Relaxed structures: CaGeCl4

In CaGeCl4, every Cl atom was replaced by Br or I. Each began in the structure of CaGeCl4, and the atoms and the lattice relaxed within its symmetry.

CaGeCl4 (C2/m), relaxed in vdW-DF2 (VASP):
{"group": "C2/m", "cell": {"a": 13.649, "b": 4.101, "c": 7.108, "beta": 121.3}, "sites": [["Ca", "2a", 0, 0, 0], ["Cl", "4i", 0.1241, 0.5, 0.292], ["Cl", "4i", 0.1259, 0, 0.7919], ["Ge", "2d", 0, 0.5, 0.5]]}

CaGeCl4 (C2/m), relaxed in LDA (SIESTA):
{"group": "C2/m", "cell": {"a": 12.999, "b": 3.913, "c": 6.802, "beta": 121.44}, "sites": [["Ca", "2a", 0, 0, 0], ["Cl", "4i", 0.1278, 0.5, 0.2987], ["Cl", "4i", 0.1295, 0, 0.793], ["Ge", "2d", 0, 0.5, 0.5]]}

CaGeBr4 (C2/m), relaxed in r2SCAN+rVV10 (our DFT code):
{"group": "C2/m", "cell": {"a": 14.417, "b": 4.104, "c": 7.143, "beta": 119.58}, "sites": [["Br", "4i", 0.1258, 0.5, 0.2998], ["Br", "4i", 0.1258, 0, 0.7861], ["Ca", "2a", 0, 0, 0], ["Ge", "2d", 0, 0.5, 0.5]]}

CaGeBr4 (C2/m), relaxed in rVV10 (our DFT code):
{"group": "C2/m", "cell": {"a": 14.357, "b": 4.153, "c": 7.217, "beta": 120.09}, "sites": [["Br", "4i", 0.1287, 0.5, 0.3], ["Br", "4i", 0.1296, 0, 0.7923], ["Ca", "2a", 0, 0, 0], ["Ge", "2d", 0, 0.5, 0.5]]}

CaGeBr4 (C2/m), relaxed in vdW-DF2 (VASP):
{"group": "C2/m", "cell": {"a": 14.794, "b": 4.266, "c": 7.4, "beta": 119.97}, "sites": [["Br", "4i", 0.1255, 0.5, 0.2945], ["Br", "4i", 0.1268, 0, 0.7917], ["Ca", "2a", 0, 0, 0], ["Ge", "2d", 0, 0.5, 0.5]]}

CaGeBr4 (C2/m), relaxed in LDA (SIESTA):
{"group": "C2/m", "cell": {"a": 13.966, "b": 4.035, "c": 7.03, "beta": 120.12}, "sites": [["Br", "4i", 0.1301, 0.5, 0.3023], ["Br", "4i", 0.1308, 0, 0.7931], ["Ca", "2a", 0, 0, 0], ["Ge", "2d", 0, 0.5, 0.5]]}

CaGeI4 (C2/m), relaxed in rVV10 (our DFT code):
{"group": "C2/m", "cell": {"a": 15.69, "b": 4.386, "c": 7.638, "beta": 119.06}, "sites": [["Ca", "2a", 0, 0, 0], ["Ge", "2d", 0, 0.5, 0.5], ["I", "4i", 0.1299, 0, 0.7903], ["I", "4i", 0.1302, 0.5, 0.3038]]}

CaGeI4 (C2/m), relaxed in vdW-DF2 (VASP):
{"group": "C2/m", "cell": {"a": 16.284, "b": 4.529, "c": 7.865, "beta": 118.86}, "sites": [["Ca", "2a", 0, 0, 0], ["Ge", "2d", 0, 0.5, 0.5], ["I", "4i", 0.1262, 0.5, 0.297], ["I", "4i", 0.1264, 0, 0.7894]]}

CaGeI4 (C2/m), relaxed in LDA (SIESTA):
{"group": "C2/m", "cell": {"a": 15.298, "b": 4.264, "c": 7.444, "beta": 118.92}, "sites": [["Ca", "2a", 0, 0, 0], ["Ge", "2d", 0, 0.5, 0.5], ["I", "4i", 0.1301, 0, 0.7895], ["I", "4i", 0.1307, 0.5, 0.3051]]}

CaGeBr4 (C2/m), held on the lattice of CaGeCl4, relaxed in r2SCAN+rVV10 (our DFT code):
{"group": "C2/m", "cell": {"a": 13.451, "b": 3.978, "c": 6.904, "beta": 120.77}, "sites": [["Br", "4i", 0.1354, 0.5, 0.3086], ["Br", "4i", 0.1364, 0, 0.7972], ["Ca", "2a", 0, 0, 0], ["Ge", "2d", 0, 0.5, 0.5]]}

CaGeBr4 (C2/m), held on the lattice of CaGeCl4, relaxed in rVV10 (our DFT code):
{"group": "C2/m", "cell": {"a": 13.381, "b": 4.017, "c": 6.971, "beta": 121.31}, "sites": [["Br", "4i", 0.1377, 0.5, 0.3084], ["Br", "4i", 0.1394, 0, 0.8026], ["Ca", "2a", 0, 0, 0], ["Ge", "2d", 0, 0.5, 0.5]]}

CaGeBr4 (C2/m), held on the lattice of CaGeCl4, relaxed in vdW-DF2 (VASP):
{"group": "C2/m", "cell": {"a": 13.648, "b": 4.102, "c": 7.108, "beta": 121.3}, "sites": [["Br", "4i", 0.1363, 0.5, 0.305], ["Br", "4i", 0.138, 0, 0.803], ["Ca", "2a", 0, 0, 0], ["Ge", "2d", 0, 0.5, 0.5]]}

CaGeBr4 (C2/m), held on the lattice of CaGeCl4, relaxed in LDA (SIESTA):
{"group": "C2/m", "cell": {"a": 12.988, "b": 3.913, "c": 6.808, "beta": 121.52}, "sites": [["Br", "4i", 0.1392, 0.5, 0.3104], ["Br", "4i", 0.1411, 0, 0.8042], ["Ca", "2a", 0, 0, 0], ["Ge", "2d", 0, 0.5, 0.5]]}
